Relaxed structures: P-6m2 NbN(10-10) on Pnna GeAsSe(001)

13 cells of NbN(10-10) on 2 of GeAsSe(001), with [1-21-2] along [100]; the film is strained by −1.7% and −4.2% in the plane and +1.7% along its normal. The learned potential PET-MAD placed the film on the substrate, for up to three pairs of terminations. DFT then relaxed up to 6 Å on each side of the interface, with the rest of the substrate held and the rest of the film rigid, and the same atoms of each slab alone.

The interface (32 As, 32 Ge, 65 N, 65 Nb and 32 Se atoms), relaxed in r2SCAN+rVV10:
226
Lattice="10.1823 0 0 0 10.1889 0 0 0 50.4" pbc="T T F"
Se 4.739 1.583 7.635
Se 9.83 1.583 7.635
Se 2.9 8.609 7.633
Se 7.992 8.609 7.633
As 2.148 4.232 7.911
As 7.239 4.232 7.911
As 0.402 5.965 7.91
As 5.493 5.965 7.91
Ge 3.823 0 9.118
Ge 8.914 0 9.118
Ge 1.03 2.556 9.31
Ge 6.122 2.556 9.31
Ge 1.521 7.64 9.311
Ge 6.612 7.64 9.311
Ge 3.821 5.096 9.514
Ge 8.912 5.096 9.514
As 2.145 0.879 10.71
As 7.237 0.879 10.71
As 0.406 9.315 10.715
As 5.497 9.315 10.715
Se 4.718 3.491 10.989
Se 9.809 3.491 10.989
Se 2.925 6.698 10.989
Se 8.016 6.698 10.989
Se 2.181 3.502 13.612
Se 7.272 3.502 13.612
Se 0.365 6.687 13.612
Se 5.456 6.687 13.612
As 4.691 0.873 13.847
As 9.783 0.873 13.847
As 2.945 9.316 13.847
As 8.037 9.316 13.847
Ge 1.273 5.094 15.098
Ge 6.364 5.094 15.098
Ge 3.595 2.547 15.274
Ge 8.687 2.547 15.274
Ge 4.041 7.642 15.274
Ge 9.133 7.642 15.274
Ge 1.273 0 15.449
Ge 6.364 0 15.449
As 4.691 4.222 16.7
As 9.783 4.222 16.7
As 2.945 5.967 16.7
As 8.037 5.967 16.7
Se 2.181 1.592 16.935
Se 7.272 1.592 16.935
Se 0.365 8.597 16.935
Se 5.456 8.597 16.935
Se 4.726 1.592 19.534
Se 9.818 1.592 19.534
Se 2.91 8.597 19.534
Se 8.002 8.597 19.534
As 2.146 4.222 19.769
As 7.237 4.222 19.769
As 0.4 5.967 19.769
As 5.491 5.967 19.769
Ge 3.818 0 21.02
Ge 8.909 0 21.02
Ge 1.05 2.547 21.195
Ge 6.141 2.547 21.195
Ge 1.496 7.642 21.195
Ge 6.587 7.642 21.195
Ge 3.818 5.094 21.371
Ge 8.909 5.094 21.371
As 2.146 0.873 22.622
As 7.237 0.873 22.622
As 0.4 9.316 22.622
As 5.491 9.316 22.622
Se 4.726 3.502 22.857
Se 9.818 3.502 22.857
Se 2.91 6.687 22.857
Se 8.002 6.687 22.857
Se 2.142 3.478 25.441
Se 7.28 3.494 25.391
Se 0.406 6.724 25.44
Se 5.446 6.708 25.394
As 4.672 0.86 25.651
As 9.791 0.902 25.669
As 2.936 9.3 25.671
As 8.055 9.342 25.651
Ge 6.364 5.101 26.848
Ge 1.273 5.101 26.915
Ge 3.59 2.538 27.077
Ge 8.676 2.57 27.081
Ge 4.052 7.634 27.085
Ge 9.137 7.663 27.075
Ge 6.364 0.007 27.236
Ge 1.272 0.006 27.263
As 4.718 4.209 28.464
As 9.752 4.253 28.497
As 2.976 5.948 28.499
As 8.009 5.993 28.464
Se 7.222 1.621 28.722
Se 5.507 8.583 28.724
Se 2.236 1.542 28.769
Se 0.306 8.661 28.769
N 1.258 0.018 31.732
N 5.174 0.807 31.724
N 9.101 1.592 31.735
N 2.83 2.383 31.747
N 6.745 3.163 31.735
N 4.388 4.726 31.75
N 5.955 7.062 31.735
N 9.869 7.843 31.747
N 3.599 8.634 31.734
N 7.526 9.418 31.725
N 0.484 3.939 31.756
N 8.312 5.5 31.75
N 2.034 6.286 31.755
Nb 3.217 0.41 32.367
Nb 7.135 1.194 32.36
Nb 0.868 1.979 32.383
Nb 4.785 2.763 32.379
Nb 8.702 3.546 32.386
Nb 2.433 4.33 32.397
Nb 6.35 5.113 32.385
Nb 0.084 5.896 32.397
Nb 3.998 6.681 32.385
Nb 7.914 7.464 32.38
Nb 1.65 8.247 32.383
Nb 5.565 9.032 32.36
Nb 9.482 9.816 32.368
N 6.35 0.019 34.131
N 0.084 0.801 34.141
N 4.002 1.585 34.14
N 7.917 2.369 34.139
N 5.568 3.937 34.146
N 7.132 6.289 34.146
N 4.782 7.857 34.139
N 8.698 8.641 34.14
N 2.433 9.425 34.14
N 1.652 3.153 34.151
N 9.483 4.721 34.153
N 3.217 5.506 34.153
N 0.866 7.073 34.152
Nb 8.307 0.41 35.014
Nb 2.044 1.193 35.019
Nb 5.96 1.976 35.016
Nb 9.875 2.76 35.022
Nb 3.611 3.544 35.024
Nb 7.525 4.328 35.023
Nb 1.259 5.113 35.028
Nb 5.175 5.898 35.023
Nb 9.089 6.682 35.024
Nb 2.825 7.466 35.022
Nb 6.74 8.25 35.016
Nb 0.474 9.033 35.019
Nb 4.393 9.816 35.014
N 1.259 0.019 36.745
N 5.175 0.802 36.745
N 9.091 1.586 36.745
N 2.825 2.37 36.745
N 6.742 3.154 36.745
N 0.476 3.938 36.745
N 4.392 4.721 36.745
N 8.308 5.505 36.745
N 2.042 6.289 36.745
N 5.959 7.072 36.745
N 9.875 7.856 36.745
N 3.609 8.64 36.745
N 7.525 9.424 36.745
Nb 3.214 0.411 37.627
Nb 7.13 1.195 37.627
Nb 0.864 1.979 37.627
Nb 4.781 2.763 37.627
Nb 8.697 3.546 37.627
Nb 2.431 4.33 37.627
Nb 6.347 5.114 37.627
Nb 0.081 5.898 37.627
Nb 3.997 6.681 37.627
Nb 7.914 7.465 37.627
Nb 1.648 8.249 37.627
Nb 5.564 9.033 37.627
Nb 9.48 9.816 37.627
N 6.345 0.021 39.345
N 0.079 0.805 39.345
N 3.995 1.588 39.345
N 7.911 2.372 39.345
N 1.645 3.156 39.345
N 5.561 3.94 39.345
N 9.478 4.723 39.345
N 3.212 5.507 39.345
N 7.128 6.291 39.345
N 0.862 7.075 39.345
N 4.778 7.858 39.345
N 8.694 8.642 39.345
N 2.428 9.426 39.345
Nb 8.303 0.412 40.23
Nb 2.037 1.196 40.23
Nb 5.953 1.98 40.23
Nb 9.869 2.764 40.23
Nb 3.603 3.547 40.23
Nb 7.52 4.331 40.23
Nb 1.254 5.115 40.23
Nb 5.17 5.899 40.23
Nb 9.086 6.683 40.23
Nb 2.82 7.466 40.23
Nb 6.736 8.25 40.23
Nb 0.47 9.034 40.23
Nb 4.387 9.818 40.23
N 1.254 0.021 41.916
N 5.171 0.804 41.916
N 9.087 1.588 41.916
N 2.821 2.372 41.916
N 6.737 3.156 41.916
N 0.471 3.939 41.916
N 4.388 4.723 41.916
N 8.304 5.507 41.916
N 2.038 6.291 41.916
N 5.954 7.074 41.916
N 9.87 7.858 41.916
N 3.604 8.642 41.916
N 7.521 9.426 41.916
Nb 3.214 0.417 42.826
Nb 7.13 1.2 42.826
Nb 0.864 1.984 42.826
Nb 4.78 2.768 42.826
Nb 8.697 3.552 42.826
Nb 2.43 4.335 42.826
Nb 6.347 5.119 42.826
Nb 0.081 5.903 42.826
Nb 3.997 6.687 42.826
Nb 7.913 7.47 42.826
Nb 1.647 8.254 42.826
Nb 5.564 9.038 42.826
Nb 9.48 9.822 42.826

The strained slab of P-6m2 NbN(10-10) alone (65 N and 65 Nb atoms), relaxed in r2SCAN+rVV10:
130
Lattice="10.1823 0 0 0 10.1889 0 0 0 25.6" pbc="T T F"
N 1.258 0.018 7.246
N 5.174 0.802 7.246
N 9.09 1.585 7.246
N 2.824 2.369 7.246
N 6.74 3.153 7.246
N 0.474 3.937 7.246
N 4.391 4.721 7.246
N 8.307 5.504 7.246
N 2.041 6.288 7.246
N 5.957 7.072 7.246
N 9.873 7.856 7.246
N 3.607 8.639 7.246
N 7.524 9.423 7.246
Nb 3.216 0.41 7.887
Nb 7.132 1.194 7.887
Nb 0.866 1.978 7.887
Nb 4.782 2.762 7.887
Nb 8.698 3.546 7.887
Nb 2.432 4.329 7.887
Nb 6.349 5.113 7.887
Nb 0.083 5.897 7.887
Nb 3.999 6.681 7.887
Nb 7.915 7.464 7.887
Nb 1.649 8.248 7.887
Nb 5.565 9.032 7.887
Nb 9.482 9.816 7.887
N 6.349 0.018 9.652
N 0.083 0.802 9.652
N 3.999 1.586 9.652
N 7.915 2.37 9.652
N 1.649 3.154 9.652
N 5.565 3.937 9.652
N 9.482 4.721 9.652
N 3.216 5.505 9.652
N 7.132 6.288 9.652
N 0.866 7.072 9.652
N 4.782 7.856 9.652
N 8.698 8.64 9.652
N 2.432 9.424 9.652
Nb 8.307 0.41 10.529
Nb 2.041 1.194 10.529
Nb 5.957 1.978 10.529
Nb 9.873 2.761 10.529
Nb 3.607 3.545 10.529
Nb 7.524 4.329 10.529
Nb 1.258 5.113 10.529
Nb 5.174 5.897 10.529
Nb 9.09 6.68 10.529
Nb 2.824 7.464 10.529
Nb 6.74 8.248 10.529
Nb 0.474 9.031 10.529
Nb 4.391 9.815 10.529
N 1.257 0.019 12.255
N 5.174 0.803 12.255
N 9.09 1.586 12.255
N 2.824 2.37 12.255
N 6.74 3.154 12.255
N 0.474 3.938 12.255
N 4.39 4.721 12.255
N 8.307 5.505 12.255
N 2.041 6.289 12.255
N 5.957 7.073 12.255
N 9.873 7.856 12.255
N 3.607 8.64 12.255
N 7.523 9.424 12.255
Nb 3.212 0.412 13.137
Nb 7.129 1.195 13.137
Nb 0.863 1.979 13.137
Nb 4.779 2.763 13.137
Nb 8.695 3.546 13.137
Nb 2.429 4.33 13.137
Nb 6.345 5.114 13.137
Nb 0.079 5.898 13.137
Nb 3.996 6.682 13.137
Nb 7.912 7.465 13.137
Nb 1.646 8.249 13.137
Nb 5.562 9.033 13.137
Nb 9.479 9.817 13.137
N 6.343 0.021 14.855
N 0.077 0.805 14.855
N 3.993 1.588 14.855
N 7.91 2.372 14.855
N 1.644 3.156 14.855
N 5.56 3.94 14.855
N 9.476 4.723 14.855
N 3.21 5.507 14.855
N 7.126 6.291 14.855
N 0.86 7.075 14.855
N 4.777 7.858 14.855
N 8.693 8.642 14.855
N 2.427 9.426 14.855
Nb 8.301 0.413 15.74
Nb 2.035 1.196 15.74
Nb 5.952 1.98 15.74
Nb 9.868 2.764 15.74
Nb 3.602 3.548 15.74
Nb 7.518 4.331 15.74
Nb 1.252 5.115 15.74
Nb 5.168 5.899 15.74
Nb 9.085 6.683 15.74
Nb 2.818 7.466 15.74
Nb 6.735 8.25 15.74
Nb 0.469 9.034 15.74
Nb 4.385 9.818 15.74
N 1.253 0.021 17.426
N 5.169 0.805 17.426
N 9.085 1.588 17.426
N 2.819 2.372 17.426
N 6.736 3.156 17.426
N 0.47 3.94 17.426
N 4.386 4.723 17.426
N 8.302 5.507 17.426
N 2.036 6.291 17.426
N 5.952 7.075 17.426
N 9.869 7.858 17.426
N 3.603 8.642 17.426
N 7.519 9.426 17.426
Nb 3.212 0.417 18.336
Nb 7.128 1.2 18.336
Nb 0.862 1.984 18.336
Nb 4.779 2.768 18.336
Nb 8.695 3.552 18.336
Nb 2.429 4.335 18.336
Nb 6.345 5.119 18.336
Nb 0.079 5.903 18.336
Nb 3.995 6.687 18.336
Nb 7.912 7.471 18.336
Nb 1.645 8.254 18.336
Nb 5.562 9.038 18.336
Nb 9.478 9.822 18.336
